Relaxed structures: Pm-3m YAg(100) on I4mm BaSrTi2O6(110) [perovskite (100)]

5 cells of YAg(100) on 2 of BaSrTi2O6(110), with [02-1] along [1-10]; the film is strained by −1.8% and −2.3% in the plane and +2.4% along its normal. The learned potential PET-MAD placed the film on the substrate, for up to three pairs of terminations. DFT then relaxed up to 6 Å on each side of the interface, with the rest of the substrate held and the rest of the film rigid, and the same atoms of each slab alone.

The interface (20 Ag, 10 Ba, 60 O, 10 Sr, 20 Ti and 20 Y atoms), relaxed in r2SCAN+rVV10:
140
Lattice="5.5627 5.5914 0 -5.6204 5.5914 0 0 0 46.08" pbc="T T F"
Ba -2.823 2.816 6.624
Ba 2.768 2.816 6.624
O -0.051 2.867 6.635
O -2.901 5.625 6.635
O 2.69 5.625 6.635
O -0.08 8.458 6.635
Sr 0 0.008 6.91
Sr -0.028 5.6 6.91
Ti -0.013 2.805 8.532
Ti -2.827 5.598 8.532
Ti 2.765 5.598 8.532
O -1.474 7.025 8.543
O 4.118 7.025 8.543
Ti -0.042 8.396 8.532
O 1.347 1.451 8.56
O -1.475 4.235 8.557
O 1.336 4.23 8.576
O 4.117 4.235 8.557
O 1.318 7.042 8.56
O 1.307 9.822 8.576
Ba -0.02 0.023 10.589
Sr -2.814 2.807 10.585
O -0.078 2.838 10.562
Sr 2.778 2.807 10.585
Ba -0.049 5.615 10.589
O -2.868 5.651 10.562
O 2.723 5.651 10.562
O -0.107 8.43 10.562
O -1.458 1.45 12.513
O 1.331 1.457 12.518
Ti -0.013 2.794 12.518
O -4.268 4.246 12.524
O 1.324 4.246 12.524
O -1.479 4.253 12.518
O 4.112 4.253 12.518
Ti -2.823 5.59 12.518
Ti 2.768 5.59 12.518
O -1.487 7.042 12.513
O 1.302 7.048 12.518
Ti -0.042 8.386 12.518
Sr -0.007 0.007 14.49
Ba -2.834 2.819 14.49
Ba 2.758 2.819 14.49
O -0.063 2.852 14.49
O -2.881 5.64 14.49
Sr -0.036 5.598 14.49
O 2.711 5.64 14.49
O -0.092 8.443 14.49
O -1.458 1.45 16.467
O 1.331 1.457 16.462
Ti -0.013 2.794 16.462
O -4.268 4.246 16.457
O 1.324 4.246 16.457
O -1.479 4.253 16.462
O 4.112 4.253 16.462
Ti -2.823 5.59 16.462
Ti 2.768 5.59 16.462
O -1.487 7.042 16.467
O 1.302 7.048 16.462
Ti -0.042 8.386 16.462
Ba -0.024 0.024 18.434
Sr -2.817 2.803 18.434
O -0.071 2.844 18.434
Sr 2.774 2.803 18.434
O -2.874 5.647 18.434
Ba -0.053 5.615 18.434
O 2.718 5.647 18.434
O -0.099 8.436 18.434
Ti -0.05 2.831 20.356
O -4.256 4.237 20.446
O -1.459 4.234 20.447
Ti -2.859 5.62 20.355
Ti 2.732 5.629 20.363
O 1.321 7.035 20.435
Ti -0.068 8.423 20.368
O -1.44 1.434 20.458
O 1.35 1.436 20.455
O 1.334 4.237 20.453
O 4.132 4.24 20.459
O -1.47 7.024 20.461
Sr -0.052 5.648 22.18
Sr 5.524 5.612 22.196
Ba 2.76 2.837 22.294
Ba 2.706 8.417 22.329
O -0.059 2.844 22.474
O -2.872 5.596 22.475
O 2.686 5.665 22.475
O -0.053 8.432 22.48
Ti -0.056 2.821 24.34
Ti -2.843 5.621 24.343
Ti 2.76 5.618 24.374
Ti -0.081 8.431 24.406
O 1.328 1.388 24.528
O 4.162 4.269 24.48
O -1.447 6.992 24.512
O -1.434 1.438 24.645
O 1.308 4.256 24.571
O -4.211 4.212 24.696
O -1.464 4.208 24.67
O 1.339 7.047 24.675
Y 2.649 2.82 25.822
Y -0.064 5.62 25.922
Y 0.044 0.055 25.987
Y -2.807 2.804 26.009
Ag 3.031 5.387 27.504
Ag -2.674 5.989 27.768
Ag -0.144 2.513 27.966
Y -0.821 8.592 28.123
Ag 0.711 5.91 28.74
Ag 2.003 8.869 28.755
Y 2.031 3.344 30.143
Y -4.667 5.655 30.103
Y -1.298 4.443 30.228
Y 3.304 6.636 30.212
Y -0.112 7.758 30.791
Ag -0.118 2.193 32.206
Ag 4.343 4.43 32.206
Ag 0.983 5.548 32.206
Ag -2.378 6.667 32.206
Ag 2.084 8.903 32.206
Y 2.113 3.312 34.054
Y -1.248 4.43 34.054
Y -4.609 5.548 34.054
Y 3.214 6.667 34.054
Y -0.147 7.785 34.054
Ag -0.116 2.197 35.877
Ag 4.345 4.433 35.877
Ag 0.985 5.551 35.877
Ag -2.376 6.67 35.877
Ag 2.086 8.906 35.877
Y 2.113 3.31 37.738
Y -1.248 4.428 37.738
Y -4.608 5.547 37.738
Y 3.214 6.665 37.738
Y -0.147 7.783 37.738
Ag -0.117 2.195 39.511
Ag 4.345 4.432 39.511
Ag 0.984 5.55 39.511
Ag -2.377 6.668 39.511
Ag 2.085 8.905 39.511

The strained slab of Pm-3m YAg(100) alone (20 Ag and 20 Y atoms), relaxed in r2SCAN+rVV10:
40
Lattice="5.5627 5.5914 0 -5.6204 5.5914 0 0 0 25.92" pbc="T T F"
Y 2.095 3.332 6.473
Y -1.266 4.451 6.473
Y -4.627 5.569 6.473
Y 3.196 6.687 6.473
Y -0.165 7.806 6.473
Ag -0.136 2.214 8.227
Ag 4.325 4.451 8.227
Ag 0.965 5.569 8.227
Ag -2.396 6.688 8.227
Ag 2.066 8.924 8.227
Y 2.094 3.331 10.161
Y -1.266 4.45 10.161
Y -4.627 5.568 10.161
Y 3.195 6.686 10.161
Y -0.165 7.804 10.161
Ag -0.137 2.213 12.036
Ag 4.325 4.449 12.036
Ag 0.964 5.568 12.036
Ag -2.396 6.686 12.036
Ag 2.065 8.923 12.036
Y 2.094 3.331 13.884
Y -1.267 4.449 13.884
Y -4.627 5.568 13.884
Y 3.195 6.686 13.884
Y -0.166 7.804 13.884
Ag -0.135 2.216 15.706
Ag 4.327 4.453 15.706
Ag 0.966 5.571 15.706
Ag -2.395 6.689 15.706
Ag 2.067 8.926 15.706
Y 2.094 3.33 17.567
Y -1.266 4.448 17.567
Y -4.627 5.566 17.567
Y 3.195 6.684 17.567
Y -0.165 7.803 17.567
Ag -0.136 2.215 19.34
Ag 4.326 4.451 19.34
Ag 0.965 5.57 19.34
Ag -2.395 6.688 19.34
Ag 2.066 8.924 19.34
